Relaxed surfaces of ScGeO (P4/nmm)

Miller indices refer to the conventional cell with roughly a = 3.8 Å, c = 6.8 Å. A slab's termination, or an adsorbate's site, needn't be the most stable one. Unless it was free, the lattice is the bulk crystal's, which may come from another functional.

A (101) slab (10 Ge, 10 O and 10 Sc atoms), relaxed in r2SCAN+rVV10:
30
Lattice="3.7009 0 0 0 7.7273 0 0 0 29.5198" pbc="T T F"
O 0.925 3.47 7.457
Ge 2.776 7.185 7.468
Sc 2.776 4.223 7.939
Sc 0.925 1.743 8.593
Ge 0.925 6.471 8.97
O 2.776 2.525 9.078
Ge 2.776 5.526 10.637
O 0.925 1.636 10.679
Sc 2.776 2.472 11.157
Sc 0.925 7.634 11.882
O 2.776 0.756 12.324
Ge 0.925 4.629 12.352
Ge 2.776 3.732 13.915
O 0.925 7.618 13.958
Sc 2.776 0.722 14.419
Sc 0.925 5.871 15.101
Ge 0.925 2.86 15.604
O 2.776 6.702 15.562
Ge 2.776 1.963 17.168
O 0.925 5.837 17.196
Sc 2.776 6.686 17.638
Sc 0.925 4.12 18.363
O 2.776 4.956 18.841
Ge 0.925 1.066 18.883
O 0.925 4.067 20.442
Ge 2.776 0.121 20.55
Sc 2.776 4.849 20.927
Sc 0.925 2.369 21.58
O 2.776 3.122 22.063
Ge 0.925 7.135 22.052

A (213) slab (16 Ge, 16 O and 16 Sc atoms), relaxed in r2SCAN+rVV10:
48
Lattice="8.2755 0 0 -1.6551 8.4065 0 0 0 25.123" pbc="T T F"
Ge 4.883 4.234 7.294
O 3.521 8.344 7.561
Sc 5.092 7.171 7.673
O 7.684 0.413 8.137
Ge 7.061 4.906 8.238
Sc 6.104 1.676 8.339
O 2.131 0.939 8.865
Ge 1.189 5.132 8.868
Sc 2.029 8.116 8.896
Ge 3.809 5.396 9.403
O 4.553 1.44 9.604
Sc 2.86 2.655 9.731
Sc 0.428 0.641 9.898
O 7.037 1.965 10.144
Ge 6.215 6.151 10.24
O 1.236 2.351 10.921
Ge 0.454 6.55 10.882
Sc -0.38 3.66 11.004
Sc 5.418 1.643 11.475
O 3.722 2.848 11.606
Ge 2.889 7.145 11.577
O 6.213 3.401 12.204
Ge 5.371 7.607 12.194
Sc 4.547 4.645 12.286
Sc 2.073 2.589 12.837
O 0.408 3.834 12.918
Ge -0.406 8.035 12.929
Ge 3.731 0.09 13.546
O 2.898 4.387 13.517
Sc 1.202 5.592 13.648
Sc 7 3.575 14.119
Ge 6.167 0.685 14.241
O 5.384 4.884 14.202
Ge 0.405 1.083 14.883
O -0.417 5.27 14.979
Sc 6.193 6.594 15.225
Sc 3.76 4.58 15.392
O 2.068 5.794 15.519
Ge 2.812 1.839 15.72
Sc 2.936 7.525 16.227
Ge 5.431 2.103 16.255
O 4.49 6.296 16.258
Sc 0.517 5.559 16.783
Ge -0.441 2.329 16.885
O -1.063 6.822 16.986
Sc 1.528 0.063 17.45
O 1.444 7.298 17.562
Ge 1.737 3.001 17.829

A (214) slab (18 Ge, 18 O and 18 Sc atoms), relaxed in r2SCAN+rVV10:
54
Lattice="8.2755 0 0 3.3102 9.4786 0 0 0 24.9681" pbc="T T F"
Ge 8.841 1.892 7.418
O 10.298 6.796 7.502
Sc 3.542 5.582 7.824
Ge 2.838 2.67 8.015
O 4.537 7.248 8.034
Sc 3.042 8.579 8.058
Ge 5.314 3.205 8.58
O 7.2 7.987 8.634
Sc 8.778 6.807 8.825
Ge 7.913 3.706 8.855
O 9.619 8.69 9.183
Sc 4.55 0.333 9.255
Ge 2.039 4.251 9.842
Sc 5.532 7.734 9.762
O 3.821 9.016 9.858
Sc 1.308 1.422 10.351
Ge 4.553 4.866 10.399
O 2.949 0.154 10.452
Ge 7.021 5.47 10.986
O 5.409 0.748 11.07
Sc 10.408 9.004 11.105
Sc 6.204 2.623 11.533
O 7.891 1.381 11.556
Ge 9.539 6.139 11.566
O 2.084 1.874 12.218
Ge 3.738 6.681 12.232
Sc 3.747 0.642 12.329
Sc 2.873 3.752 12.64
Ge 6.192 7.191 12.736
O 4.536 2.519 12.75
Sc 8.692 1.771 13.435
O 7.005 3.012 13.412
Ge 8.667 7.733 13.402
O 9.487 3.646 13.898
Sc 7.798 4.868 13.863
Ge 11.185 8.402 13.982
O 3.671 4.24 14.516
Sc 5.312 2.972 14.617
Ge 5.377 9.006 14.569
Ge 4.581 0.143 15.126
O 6.11 4.856 15.11
Sc 4.399 6.138 15.206
Sc 2.07 4.06 15.713
O 8.587 5.182 15.785
Ge 6.983 0.687 16.113
Sc 9.428 7.065 16.143
O 2.731 5.885 16.334
Ge 1.307 1.188 16.388
Sc 6.888 5.293 16.91
O 5.394 6.624 16.934
Ge 3.782 1.724 16.953
Sc 6.388 8.29 17.144
Ge 6.055 2.502 17.55
O 7.908 7.076 17.466

A (102) slab (10 Ge, 10 O and 10 Sc atoms), relaxed in r2SCAN+rVV10:
30
Lattice="3.7009 0 0 0 10.04 0 0 0 26.1522" pbc="T T F"
O 0.925 2.879 7.537
Ge 0.925 8.058 7.519
Sc 0.925 0.895 8.154
Sc 2.776 3.471 8.241
Ge 2.776 6.688 8.343
O 2.776 1.444 8.711
Ge 0.925 5.357 9.884
O 0.925 0.24 10.066
Sc 0.925 8.217 10.555
Sc 2.776 0.84 10.773
Ge 2.776 3.857 11.126
O 2.776 8.851 11.223
Ge 0.925 2.584 12.436
O 0.925 7.582 12.52
Sc 0.925 5.55 12.935
Sc 2.776 8.199 13.218
O 2.776 6.168 13.632
Ge 2.776 1.125 13.716
O 0.925 4.899 14.93
Ge 0.925 9.892 15.026
Sc 0.925 2.869 15.379
Sc 2.776 5.533 15.597
O 2.776 3.47 16.086
Ge 2.776 8.392 16.268
O 0.925 2.265 17.441
Ge 0.925 7.061 17.809
Sc 0.925 0.238 17.911
Sc 2.776 2.815 17.999
O 2.776 0.83 18.615
Ge 2.776 5.691 18.633

A (112) slab (10 Ge, 10 O and 10 Sc atoms), relaxed in r2SCAN+rVV10:
30
Lattice="5.2339 0 0 0 8.5679 0 0 0 24.0917" pbc="T T F"
Sc 0 0.922 7.753
Ge 1.309 3.659 7.827
Ge 3.924 3.659 7.827
O 1.266 8.032 7.897
O 3.967 8.032 7.897
Sc 0 6.501 8.41
Sc 2.617 8.017 9.396
Ge 1.311 2.204 9.977
Ge 3.923 2.204 9.977
O 1.309 6.439 9.969
O 3.925 6.439 9.969
Sc 2.617 4.879 10.435
Sc 0 6.412 11.6
Ge 1.316 0.575 12.046
Ge 3.918 0.575 12.046
O 1.309 4.859 12.046
O 3.925 4.859 12.046
Sc 0 3.305 12.491
Sc 2.617 4.839 13.657
O 1.309 3.278 14.122
O 3.925 3.278 14.122
Ge 1.311 7.513 14.114
Ge 3.923 7.513 14.114
Sc 2.617 1.701 14.696
Sc 0 3.216 15.682
O 1.266 1.686 16.194
O 3.967 1.686 16.194
Sc 0 0.228 16.338
Ge 1.309 6.059 16.265
Ge 3.924 6.059 16.265

A (104) slab (14 Ge, 14 O and 14 Sc atoms), relaxed in r2SCAN+rVV10:
42
Lattice="3.7009 0 0 0 16.2838 0 0 0 25.1173" pbc="T T F"
Sc 0.925 0.296 7.555
O 0.925 2.285 7.574
Ge 0.925 10.603 7.716
O 2.776 0.529 8.255
Ge 2.776 9.107 8.262
Sc 2.776 2.653 8.444
Ge 0.925 7.195 8.979
O 0.925 15.07 8.96
Sc 0.925 12.965 9.228
Ge 2.776 5.437 9.58
O 2.776 13.424 9.942
Sc 2.776 15.512 9.957
Ge 0.925 3.831 10.483
Sc 0.925 9.744 10.68
O 0.925 11.839 10.881
Ge 2.776 1.99 11.242
O 2.776 10.129 11.53
Sc 2.776 12.193 11.741
Sc 0.925 6.403 11.966
Ge 0.925 0.255 12.074
O 0.925 8.463 12.292
O 2.776 6.743 12.826
Ge 2.776 14.951 13.043
Sc 2.776 8.804 13.151
Sc 0.925 3.013 13.376
O 0.925 5.077 13.588
Ge 0.925 13.216 13.875
O 2.776 3.368 14.236
Sc 2.776 5.463 14.438
Ge 2.776 11.375 14.634
O 0.925 1.782 15.176
Sc 0.925 15.978 15.16
Ge 0.925 9.769 15.537
Sc 2.776 2.241 15.889
Ge 2.776 8.011 16.139
O 2.776 0.136 16.157
Sc 0.925 12.553 16.674
Ge 0.925 6.1 16.855
O 0.925 14.677 16.863
Ge 2.776 4.603 17.401
O 2.776 12.921 17.543
Sc 2.776 14.911 17.563

A (203) slab (16 Ge, 16 O and 16 Sc atoms), relaxed in r2SCAN+rVV10:
48
Lattice="3.7009 0 0 0 17.5308 0 0 0 26.3563" pbc="T T F"
O 0.925 0.79 7.523
Sc 2.776 1.478 8.111
Ge 2.776 4.5 8.153
Ge 0.925 13.521 8.252
Sc 0.925 16.45 8.442
O 0.925 8.511 8.886
O 2.776 17.071 8.913
Ge 2.776 12.277 9.26
Ge 0.925 3.531 9.511
Sc 2.776 9.174 9.523
Sc 0.925 6.609 9.683
O 2.776 7.309 10.319
O 0.925 16.066 10.432
Ge 2.776 2.306 10.928
Ge 0.925 11.146 10.977
Sc 2.776 16.757 11.042
Sc 0.925 14.089 11.211
O 0.925 6.099 11.694
O 2.776 14.808 11.769
Sc 2.776 6.83 12.354
Ge 0.925 1.164 12.516
Sc 0.925 4.168 12.521
Ge 2.776 9.95 12.506
O 2.776 4.909 13.108
O 0.925 13.745 13.249
Sc 2.776 14.486 13.836
Ge 2.776 17.491 13.84
Ge 0.925 8.705 13.85
Sc 0.925 11.825 14.002
O 0.925 3.846 14.587
O 2.776 12.556 14.662
Sc 2.776 4.566 15.146
Sc 0.925 1.898 15.315
Ge 2.776 7.508 15.379
Ge 0.925 16.348 15.429
O 2.776 2.588 15.924
O 0.925 11.345 16.037
Sc 2.776 12.045 16.673
Sc 0.925 9.48 16.833
Ge 2.776 15.124 16.845
Ge 0.925 6.377 17.096
O 0.925 1.583 17.444
O 2.776 10.143 17.47
Sc 2.776 2.204 17.914
Ge 2.776 5.133 18.104
Ge 0.925 14.154 18.203
Sc 0.925 17.177 18.245
O 2.776 0.333 18.833

A (205) slab (20 Ge, 20 O and 20 Sc atoms), relaxed in r2SCAN+rVV10:
60
Lattice="3.7009 0 0 0 22.9451 0 0 0 25.8413" pbc="T T F"
O 0.925 0.049 7.64
Sc 0.925 21.014 7.899
Ge 0.925 4.836 8.18
Ge 2.776 16.246 8.155
Sc 2.776 0.533 8.452
O 0.925 9.549 8.498
O 2.776 21.363 8.543
Ge 0.925 14.851 8.826
Ge 2.776 3.472 8.972
Sc 0.925 7.552 9.06
Sc 2.776 10.096 9.229
O 0.925 19.788 9.527
O 2.776 8.061 9.654
Ge 2.776 13.04 9.88
Sc 0.925 17.717 9.962
Ge 0.925 1.994 10.349
Sc 2.776 20.337 10.441
O 2.776 18.313 10.743
O 0.925 6.8 10.95
Ge 0.925 11.668 11.104
Ge 2.776 0.332 11.332
Sc 0.925 4.728 11.314
Sc 2.776 7.36 11.681
O 0.925 16.733 11.742
Sc 0.925 14.63 11.886
O 2.776 5.306 12.066
Ge 2.776 10.263 12.203
Ge 0.925 21.731 12.338
O 2.776 15.169 12.644
Sc 2.776 17.249 12.551
O 0.925 3.859 13.198
Sc 0.925 1.78 13.29
Ge 2.776 20.242 13.503
Ge 0.925 8.765 13.638
O 0.925 13.723 13.775
Sc 2.776 4.398 13.955
O 2.776 2.295 14.1
Sc 0.925 11.668 14.16
Sc 2.776 14.301 14.527
Ge 0.925 18.696 14.509
Ge 2.776 7.361 14.737
O 2.776 12.228 14.891
O 0.925 0.716 15.098
Sc 0.925 21.636 15.401
Ge 2.776 17.034 15.492
Sc 2.776 1.311 15.879
Ge 0.925 5.988 15.962
O 0.925 10.967 16.187
O 2.776 22.185 16.314
Sc 0.925 8.932 16.613
Sc 2.776 11.476 16.781
Ge 0.925 15.556 16.869
Ge 2.776 4.177 17.015
O 2.776 9.479 17.343
O 0.925 20.61 17.298
Sc 0.925 18.495 17.39
Ge 0.925 2.782 17.686
Ge 2.776 14.192 17.661
Sc 2.776 20.959 17.942
O 2.776 18.979 18.201

A (001) slab (8 Ge, 8 O and 8 Sc atoms), relaxed in r2SCAN+rVV10:
24
Lattice="3.7009 0 0 0 7.4018 0 0 0 28.4668" pbc="T T F"
Ge 2.776 2.399 7.474
Ge 0.925 3.849 7.84
Sc 2.776 1.125 9.913
Sc 2.776 4.593 9.922
O 2.776 6.564 10.616
O 0.925 1.033 10.763
O 0.925 4.676 10.931
O 2.776 2.843 11.011
Sc 0.925 6.568 11.688
Sc 0.925 2.843 11.921
Ge 0.925 0.915 14.15
Ge 2.776 6.466 14.105
Ge 2.776 2.786 14.317
Ge 0.925 4.637 14.362
Sc 2.776 0.858 16.546
Sc 2.776 4.534 16.779
O 0.925 0.858 17.456
O 2.776 6.427 17.535
O 2.776 2.668 17.704
O 0.925 4.539 17.851
Sc 0.925 6.51 18.545
Sc 0.925 2.576 18.554
Ge 2.776 7.254 20.627
Ge 0.925 1.302 20.993

A (205) slab (20 Ge, 20 O and 20 Sc atoms), relaxed in r2SCAN+rVV10 with the first 24 atoms held:
60
Lattice="3.7009 0 0 0 22.9451 0 0 0 26.3883" pbc="T T F"
Sc 0.925 4.705 11.056
Ge 2.776 0.28 11.279
Ge 0.925 11.753 11.279
Sc 2.776 7.328 11.503
O 2.776 5.27 11.827
O 0.925 16.743 11.827
Sc 0.925 14.685 12.15
Ge 2.776 10.26 12.374
Ge 0.925 21.733 12.374
Sc 2.776 17.308 12.597
O 0.925 3.778 12.921
O 2.776 15.25 12.921
Sc 0.925 1.72 13.244
Ge 0.925 8.768 13.468
Ge 2.776 20.24 13.468
Sc 2.776 4.343 13.692
O 2.776 2.285 14.015
O 0.925 13.758 14.015
Sc 0.925 11.7 14.338
Ge 2.776 7.276 14.562
Ge 0.925 18.748 14.562
Sc 2.776 14.323 14.786
O 0.925 0.793 15.109
O 2.776 12.266 15.109
O 0.925 22.868 7.565
Sc 0.925 20.908 7.905
Ge 0.925 4.867 8.036
Sc 2.776 0.437 8.367
O 0.925 9.728 8.574
O 2.776 21.27 8.572
Ge 2.776 3.431 8.755
Sc 0.925 7.687 8.928
Ge 0.925 14.776 9.153
Sc 2.776 10.235 9.361
O 0.925 19.647 9.536
O 2.776 8.159 9.558
Ge 2.776 13.325 9.877
Sc 0.925 17.545 10.006
Ge 0.925 1.922 10.208
Sc 2.776 20.229 10.434
O 2.776 18.12 10.62
O 0.925 6.802 10.752
Sc 0.925 21.68 15.333
Ge 2.776 17.14 15.685
Sc 2.776 1.354 15.846
Ge 0.925 5.882 15.8
O 2.776 22.198 16.102
O 0.925 10.905 16.293
Sc 0.925 8.827 16.487
Ge 2.776 4.25 16.853
Sc 2.776 11.38 16.926
Ge 0.925 15.654 17.094
O 2.776 9.332 17.262
O 0.925 20.85 17.306
Sc 0.925 18.789 17.537
Ge 2.776 14.208 17.812
Sc 2.776 21.337 17.931
Ge 0.925 2.622 18.041
O 2.776 19.298 18.31
Ge 2.776 1.212 18.833

A (103) slab (12 Ge, 12 O and 12 Sc atoms), relaxed in r2SCAN+rVV10 with the first 15 atoms held:
36
Lattice="3.7009 0 0 0 13.011 0 0 0 26.4771" pbc="T T F"
Sc 2.776 12.909 11.16
Ge 0.925 4.326 11.309
O 2.776 10.832 11.309
Ge 2.776 2.747 12.274
O 0.925 9.253 12.274
Sc 0.925 7.175 12.423
Sc 2.776 9.751 13.089
Ge 0.925 1.168 13.239
O 2.776 7.674 13.239
O 0.925 6.094 14.203
Ge 2.776 12.6 14.203
Sc 0.925 4.017 14.352
Sc 2.776 6.593 15.019
O 2.776 4.515 15.168
Ge 0.925 11.021 15.168
Ge 0.925 10.762 7.515
Ge 2.776 9.327 8.236
O 0.925 2.523 8.449
Sc 0.925 0.458 8.621
O 2.776 0.881 9.294
Sc 2.776 2.96 9.267
Ge 0.925 7.513 9.307
Ge 2.776 5.873 10.156
O 0.925 12.443 10.374
Sc 0.925 10.324 10.516
Ge 2.776 9.317 16.087
O 0.925 3.014 16.236
Sc 0.925 0.897 16.258
Sc 2.776 3.525 16.903
O 2.776 1.405 17.207
Ge 0.925 7.642 17.39
Ge 2.776 6.166 18.033
O 0.925 12.716 18.032
Sc 0.925 10.591 18.058
Sc 2.776 0.005 18.726
O 2.776 11.036 18.906

A (215) slab (20 Ge, 20 O and 20 Sc atoms), relaxed in r2SCAN+rVV10:
60
Lattice="8.2755 0 0 0 10.7004 0 0 0 24.8677" pbc="T T F"
Ge 6.419 1.447 7.434
O 1.9 6.846 7.496
Sc 2.873 8.598 7.801
Ge 0.346 2.491 7.962
Sc 3.456 5.651 7.988
O 4.399 7.39 7.995
Ge 5.416 3.539 8.297
Ge 2.791 2.786 8.474
O 7.073 8.205 8.532
Sc 0.374 7.027 8.842
O 1.248 8.952 8.937
Sc 7.739 10.079 8.949
O 3.741 9.559 9.343
Ge 7.766 4.228 9.526
Sc 5.388 8.145 9.644
Sc 4.584 0.709 9.825
Ge 2.004 4.651 10.131
O 6.153 10.071 10.176
O 0.398 0.077 10.635
Ge 4.522 5.29 10.631
Sc 2.1 9.56 10.769
Sc 1.241 1.984 10.927
O 2.926 0.704 11.083
Ge 6.994 6.107 11.181
O 5.378 1.464 11.541
Ge 1.232 6.778 11.657
Sc 7.011 0.177 11.921
Sc 6.195 3.321 11.99
Ge 3.741 7.354 12.062
O 7.845 2.071 12.157
O 2.085 2.589 12.711
Ge 6.19 8.006 12.806
Sc 3.736 1.339 12.878
Sc 2.919 4.483 12.947
Ge 0.423 8.582 13.211
O 4.552 3.196 13.327
Ge 2.937 9.253 13.687
O 7.004 3.955 13.785
Sc 0.414 2.676 13.941
Sc 7.831 5.8 14.099
O 1.257 4.583 14.232
Ge 5.408 10.071 14.237
Ge 7.927 0.009 14.737
O 3.777 5.289 14.691
Sc 5.347 3.951 15.043
Sc 4.542 7.215 15.223
Ge 2.165 0.431 15.341
O 6.19 5.802 15.524
Sc 2.191 5.282 15.919
O 0.407 6.409 15.93
Sc 1.281 8.333 16.026
O 2.858 7.155 16.336
Ge 7.139 1.874 16.394
Ge 4.514 1.12 16.571
Ge 1.309 2.169 16.905
O 5.532 7.97 16.872
Sc 6.475 9.709 16.88
Sc 7.057 6.762 17.067
Ge 3.512 3.212 17.434
O 8.03 8.515 17.371
